Relaxed structures from a DFT study of interstitial H near the interface of amorphous HfO2 on amorphous Al2O3

They can include metastable forms and reference structures, such as a clean host or a free molecule. Learned potentials proposed many of the starting structures, and made any amorphous part.

A periodic cell (Al104HHf80O316, charge -1), relaxed in HSE06:
501
Lattice="11 11 0 -11 11 0 0 0 23.3476" pbc="T T T"
Al 3.31 7.151 0.018
Al -3.209 16.725 0.006
Al 3.312 18.137 0.013
O 0.765 4.501 0.159
Hf 0.051 6.535 0.244
O 0.754 15.525 0.17
Hf 1.177 9.486 0.333
Hf 0.04 17.559 0.34
Hf 1.233 20.449 0.305
Hf -6.296 13.273 0.431
Hf 4.679 13.29 0.429
O -1.323 3.062 0.519
O 3.759 5.443 0.519
O -3.777 7.303 0.545
O -8.55 11.143 0.542
O 2.396 11.163 0.524
O -1.322 14.076 0.505
O 3.757 16.429 0.51
O 7.182 7.279 0.591
Hf -2.826 12.846 0.805
Hf 8.156 12.851 0.814
Hf 4.505 9.983 0.949
Hf -6.458 9.957 0.998
O -0.904 8.242 1.145
Hf -2.889 8.965 1.067
Hf 8.074 8.959 1.075
O 1.776 18.532 1.149
O 1.755 7.6 1.151
O -0.912 19.289 1.231
O -6.549 7.809 1.29
O 4.426 7.814 1.319
O -2.377 11.002 1.47
O 8.58 11.01 1.491
O -3.566 4.996 1.568
O -3.551 15.995 1.607
O 1.017 1.921 1.695
O 6.314 9.835 1.737
O 0.985 12.94 1.675
O -4.644 9.831 1.777
Hf -5.756 5.807 1.921
Hf 5.337 5.79 1.871
O -5.948 14.74 1.95
O -0.822 5.623 1.998
O -6.577 12.147 2.008
O 4.389 12.132 1.99
O 5.02 14.743 1.953
O -0.867 16.593 2.012
Hf 0.077 3.749 2.157
Hf 0.039 14.758 2.158
O 0.879 9.852 2.344
O 1.157 20.726 2.334
O 3.427 9.919 2.625
O -3.937 12.754 2.608
O 7.014 12.776 2.622
O -7.429 9.935 2.741
Hf 2.324 11.694 2.731
Hf -8.592 11.702 2.765
O 1.616 4.406 3.075
Hf 2.883 7.989 3.06
O 1.595 15.457 3.057
Hf 2.725 19.079 3.109
Hf -0.35 8.337 3.157
O -2.554 9.032 3.16
O 8.363 9.081 3.18
Hf -2.579 5.265 3.279
O 3.869 6.265 3.309
O 3.757 17.318 3.295
Hf -0.464 19.711 3.267
Hf -3.622 10.886 3.369
Hf 7.318 10.899 3.369
Hf -2.573 16.301 3.36
O -1.487 3.478 3.512
O -4.426 6.457 3.498
H 10.442 10.614 3.513
O -1.48 14.479 3.534
O -4.442 17.45 3.491
O 1.16 7.185 3.683
Hf -5.695 13.633 3.665
Hf 5.253 13.611 3.661
O 0.986 18.394 3.799
O -7.487 12.82 4.144
O 3.434 12.836 4.098
O -1.601 6.952 4.168
O -1.631 18.052 4.159
O -3.922 4.014 4.346
O -3.929 14.948 4.335
O 1.233 11.806 4.423
O -2.041 11.549 4.476
O -9.688 11.867 4.452
Hf 2.6 5.153 4.622
O 6.228 9.745 4.638
O -6.498 15.231 4.6
O 4.531 15.275 4.551
Hf 2.623 16.072 4.594
Hf -3.546 7.928 4.726
Hf 7.414 7.942 4.739
O -4.663 9.724 4.703
O 8.74 11.585 4.656
O 3.186 8.516 4.946
O -7.822 8.476 5.01
O -0.248 9.132 4.991
Hf -2.623 13.499 5.043
O -4.545 12.528 5.138
Hf 8.348 13.55 5.077
O 6.357 12.651 5.202
O -0.315 20.118 5.268
Hf 10.694 11.134 5.375
Hf -0.26 11.084 5.49
O 1.839 14.46 5.527
O 1.902 3.514 5.583
Hf -5.218 5.535 5.637
Hf -5.294 16.538 5.638
O -3.257 17.021 5.692
O -3.237 6.079 5.79
O -5.289 7.54 5.826
O 5.712 7.561 5.85
Hf -6.371 9.263 6.006
Hf 4.612 9.277 6.008
O 1.44 17.027 6.034
Hf -0.323 18.151 5.994
O 1.326 6.063 6.053
Hf -0.483 7.18 6.106
O -6.845 11.237 6.098
O 4.124 11.248 6.07
Hf -8.407 12.605 6.073
Hf 2.577 12.583 6.056
O -0.899 16.07 6.073
O -0.727 2.103 6.152
O -0.934 5.111 6.171
O -2.459 8.629 6.219
O -0.723 13.053 6.181
O 8.36 8.675 6.263
O 3.799 5.846 6.472
O 3.897 16.6 6.682
O -9.621 11.02 6.79
O 1.383 10.993 6.818
O -2.868 3.208 6.925
O 4.217 13.782 6.857
O -2.879 14.179 6.895
Hf 0.647 4.131 7.034
O -6.633 13.802 7.007
Hf 0.639 15.088 7.01
Hf -5.373 12.216 7.196
Hf 5.581 12.268 7.208
O 0.905 8.2 7.336
O 0.979 19.165 7.345
O -1.109 10.617 7.425
O 9.843 10.692 7.417
Hf -2.54 16.14 7.429
O -4.685 4.993 7.528
Hf -2.563 5.127 7.53
O -3.286 11.811 7.51
O -4.705 16.004 7.51
Hf -3.075 9.827 7.615
Hf 7.879 9.918 7.621
O 7.649 11.909 7.605
Hf 2.558 6.961 7.658
O -5.115 10.079 7.678
O 5.83 10.152 7.662
Hf 2.565 17.931 7.72
O 1.616 2.416 7.833
O -7.245 8.63 7.846
O 1.593 13.399 7.825
O -1.371 17.937 7.779
O -1.432 6.967 7.879
O 3.684 8.705 7.853
Hf -1.581 1.812 8.07
Hf -1.595 12.803 8.076
Hf 4.636 15.162 8.314
Hf 0.608 20.948 8.287
O -0.912 3.818 8.437
O 1.505 5.349 8.417
Hf 0.642 9.939 8.377
O -0.931 14.81 8.403
O 1.579 16.228 8.376
Hf -6.094 15.021 8.623
O -7.108 11.739 8.684
O 3.867 11.83 8.675
O 5.843 13.56 8.828
O -4.997 13.33 8.934
O 4.141 5.884 9.309
O 4.071 16.963 9.326
O 0.029 0.818 9.363
O 8.337 9.223 9.373
O -2.587 9.251 9.41
Hf -6.695 9.862 9.417
Hf 4.288 9.97 9.428
O -0.019 11.818 9.376
O -2.62 16.497 9.483
O -2.592 5.491 9.575
Hf -8.765 12.62 9.599
Hf 2.193 12.675 9.627
O 3.196 3.494 9.669
O -8.88 10.279 9.698
O 2.119 10.368 9.743
O 3.221 14.515 9.697
Hf -1.608 18.35 9.81
Hf -1.553 7.333 9.898
O 0.021 8.674 9.934
O 2 18.245 9.851
O -0.085 19.736 9.877
O -2.105 2.187 9.996
O 2.282 7.309 9.951
O -5.154 8.421 10.049
O 5.757 8.503 10.021
O -2.138 13.193 9.988
Hf 2.224 5.216 10.288
Hf 2.171 16.242 10.315
O 5.876 11.038 10.383
Hf -1.389 4.045 10.543
O -5.152 10.906 10.45
Hf -1.436 15.077 10.503
O 0.799 3.813 10.583
O 0.783 14.788 10.555
Hf 5.488 13.052 10.771
O -5.379 14.962 10.786
Hf -6.325 7.049 10.922
Hf 4.505 7.168 10.855
Hf -5.39 12.87 10.878
O -0.459 6.056 11.034
O 5.554 15.069 10.95
O -0.521 17.06 10.995
O -7.384 8.807 11.145
Hf -3.728 9.603 11.102
Hf 7.222 9.648 11.065
O 3.625 8.995 11.244
O 3.664 12.482 11.248
Hf 1.484 19.826 11.247
Hf -0.77 0.825 11.282
Hf -0.816 11.864 11.296
O -7.272 12.486 11.25
Hf 1.527 8.903 11.369
O -2.573 7.891 11.542
O -2.649 18.88 11.472
O 1.311 1.448 11.573
O 1.25 12.458 11.605
O -2.759 11.293 11.776
O 8.296 11.25 11.757
O 3.219 5.948 12.016
O 6.117 6.499 12.007
O -2.776 15.45 12.026
Al -4.508 15.759 12.046
O 3.209 16.999 11.995
O -0.81 2.677 12.117
O -2.699 4.431 12.093
Al -4.426 4.73 12.136
O -4.764 6.489 12.098
O -0.026 10.126 12.109
O -0.86 13.726 12.104
O 0.025 21.102 12.097
Al 0.888 3.166 12.234
Al 0.844 14.186 12.23
O 6.464 13.061 12.616
Al -8.246 12.203 12.734
Al 2.718 12.216 12.737
O -4.528 13.078 12.706
Al -0.277 17.28 12.748
Al -0.231 6.265 12.785
O 1.129 7.449 12.841
O 1.103 18.443 12.81
Al -3.533 18.336 12.945
Al -3.446 7.337 13.027
O -4.134 9.091 13.033
O 6.813 9.096 12.989
O 0.647 4.76 13.122
O 0.633 15.79 13.09
O 2.116 10.461 13.224
O -8.854 10.491 13.251
Al -2.881 12.343 13.332
Al 8.126 12.325 13.284
O 2.243 2.893 13.376
O 2.218 13.922 13.358
O -1.894 6.335 13.604
Al 2.749 6.606 13.634
O -1.945 17.335 13.552
Al 2.721 17.643 13.614
O -6.729 11.642 13.654
O -1.177 11.749 13.679
O 4.224 11.664 13.655
O 9.834 11.712 13.679
O -4.434 15.594 13.841
O -4.371 4.579 13.913
Al -10.646 10.656 13.868
Al 0.329 10.676 13.871
Al -2.584 4.527 14.009
O -7.451 8.208 14.002
O 3.539 8.203 14
Al -2.645 15.553 13.951
Al 5.631 12.564 14.124
Al -5.364 12.551 14.202
O -2.362 2.782 14.288
Al -7.418 10.032 14.28
Al 3.576 10.03 14.26
O -2.37 13.823 14.291
O 4.37 5.874 14.489
O -3.97 11.48 14.541
O 7.011 11.48 14.485
O 4.387 16.868 14.47
Al 6.828 9.72 14.65
Al 1.511 4.078 14.686
O 6.747 7.305 14.726
Al -4.162 9.716 14.691
Al 1.518 15.098 14.669
O -4.227 7.302 14.77
O 0.859 1.192 14.91
Al -0.782 2.088 14.907
O 0.861 12.202 14.886
Al -0.783 13.124 14.91
Al -6.097 7.528 15.019
Al 4.894 7.541 15.016
O 1.949 5.83 15.076
Al -5.615 15.618 15.127
Al 5.389 15.608 15.132
O 1.955 16.847 15.062
O -0.185 9.639 15.213
O -0.172 20.627 15.216
O -5.818 9.501 15.307
O 5.176 9.509 15.291
O -0.168 14.814 15.337
O -0.181 3.798 15.35
O -5.773 13.809 15.394
O 5.227 13.792 15.369
O -2.769 9.179 15.641
O 8.222 9.178 15.601
O -2.557 5.186 15.825
O -7.915 10.823 15.795
O 3.069 10.812 15.78
O -2.585 16.203 15.787
Al -2.785 7.301 15.915
Al -2.799 18.299 15.868
O 2.396 3.194 15.998
Al -8.811 12.345 16.047
Al 2.193 12.348 16.027
O 2.399 14.2 15.979
O -1.018 7.076 16.233
O -1.027 18.075 16.201
Al 9.328 10.403 16.343
O -1.358 12.218 16.319
O 9.642 12.197 16.324
Al -1.669 10.42 16.355
Al -0.764 16.184 16.425
Al -0.752 5.168 16.453
Al 0.055 8.455 16.503
Al 0.051 19.446 16.506
O -6.68 7.342 16.681
O 4.313 7.349 16.679
Al 2.27 6.248 16.81
Al 2.266 17.254 16.804
O -5.152 15.892 16.877
O 5.852 15.878 16.878
Al -6.647 10.313 17.012
Al 4.345 10.306 16.996
Al 5.507 13.392 17.139
O 1.62 7.913 17.152
Al -5.489 13.406 17.161
O 1.619 18.917 17.156
Al -3.37 4.646 17.337
O -5.688 11.734 17.339
Al -3.368 15.675 17.327
O 0.719 16.5 17.341
O 0.731 5.488 17.359
O 5.303 11.722 17.361
O 7.248 13.84 17.357
O -3.75 13.86 17.36
O -3.637 7.166 17.499
O -3.637 18.17 17.475
O -0.638 9.705 17.631
O -2.976 10.983 17.614
O 8.011 10.965 17.598
Al 8.508 12.64 17.561
Al -2.488 12.662 17.561
O -0.648 20.691 17.637
O 2.477 12.55 17.735
Al 2.542 3.386 17.787
Al -5.379 7.626 17.812
Al 5.62 7.621 17.805
O -8.507 12.548 17.755
Al 2.535 14.387 17.77
O 3.195 5.174 17.895
O -1.416 15.393 17.932
O 3.186 16.175 17.884
O -1.391 4.363 17.959
O -5.462 9.344 18.033
O 5.521 9.336 18.022
O -8.039 10.063 18.207
O 2.955 10.067 18.194
O -6.586 14.171 18.415
O 4.402 14.167 18.389
Al 4.895 15.981 18.438
Al 4.904 4.985 18.451
Al 2.116 8.655 18.684
Al -4.114 10.256 18.703
Al 6.858 10.264 18.686
Al 2.11 19.653 18.693
O 1.167 14.542 18.943
O 1.184 3.535 18.964
Al 0.164 5.03 19.037
Al 0.159 16.047 19.023
O -1.874 2.038 19.131
O -3.37 5.118 19.069
O -1.869 13.072 19.127
O -3.383 16.14 19.065
O -5.682 6.578 19.162
O 5.32 6.585 19.168
Al -0.299 10.38 19.234
Al 2.69 11.509 19.235
Al -0.301 21.371 19.242
Al -2.979 6.97 19.269
Al -8.305 11.503 19.253
Al -2.987 17.99 19.266
O -1.262 6.865 19.516
O -3.322 8.873 19.505
O 7.651 8.881 19.496
O -1.272 17.896 19.528
Al -2.17 3.827 19.588
O -10.133 11.627 19.561
O 0.866 11.634 19.554
Al -2.182 14.856 19.582
O 0.676 8.984 19.673
O 0.678 19.981 19.695
O 3.056 7.92 19.946
O 1.124 17.26 19.947
O 3.064 18.917 19.941
O 1.127 6.246 19.961
O -4.289 11.434 20.094
O 6.712 11.426 20.097
Al 1.017 2.299 20.215
Al 1.011 13.309 20.196
O 5.354 15.435 20.244
O -8.232 12.986 20.289
O 2.761 12.993 20.268
O -5.644 15.445 20.273
O -1.54 10.812 20.378
O 9.469 10.79 20.407
Al -7.013 14.212 20.39
Al 3.983 14.216 20.37
Al 0.016 7.546 20.456
O -7.209 10.639 20.538
O 3.785 10.643 20.522
Al -2.735 12.3 20.522
Al 8.272 12.275 20.536
O -0.734 15.243 20.542
Al 0.011 18.544 20.489
O -0.719 4.198 20.555
Al 2.698 6.306 20.783
O -3.166 14.056 20.849
Al 2.696 17.307 20.773
O 7.84 14.034 20.856
Al -5.267 6.09 20.961
Al 5.736 6.101 20.978
O -3.733 6.991 20.974
O -3.738 18.007 20.981
O 2.99 4.528 21.122
Al -7.004 8.879 21.135
Al 3.983 8.891 21.137
O 2.986 15.528 21.105
Al -3.732 8.723 21.211
Al 7.257 8.742 21.206
Al 5.279 11.315 21.244
Al -5.707 11.3 21.259
O -5.92 13.248 21.423
O 5.072 13.251 21.402
O -5.323 9.372 21.522
O 5.664 9.382 21.539
Al -4.609 14.504 21.646
Al 6.388 14.491 21.631
O -6.668 6.959 21.7
O 4.325 6.967 21.709
O 0.501 2.396 21.928
O 0.487 13.434 21.904
Al -1.452 10.666 22.12
O 0.079 8.071 22.165
Al 9.565 10.65 22.153
O 0.074 19.075 22.206
O -2.518 12.041 22.299
O 8.495 12.029 22.318
Al -0.612 3.854 22.364
O -4.582 5.101 22.367
O 1.942 6.337 22.425
O -2.588 9.344 22.413
O 8.401 9.335 22.432
Al -0.617 14.901 22.356
O -4.58 16.115 22.4
O 1.942 17.336 22.407
O -1.549 5.519 22.723
O -1.547 16.545 22.736
O -7.881 8.95 22.764
O 3.116 8.966 22.771
Al 2.514 4.557 22.898
O -10.9 10.939 22.924
O 0.082 10.961 22.876
Al 2.493 15.569 22.88
O -5.823 11.378 23.036
O 5.139 11.404 23.013
O -8.162 13.795 23.233
O 2.816 13.804 23.218
Al 1.37 1.536 23.308
Al -3.227 5.735 23.317
Al 1.339 12.562 23.281
O -4.375 13.737 23.299
O 6.608 13.728 23.292
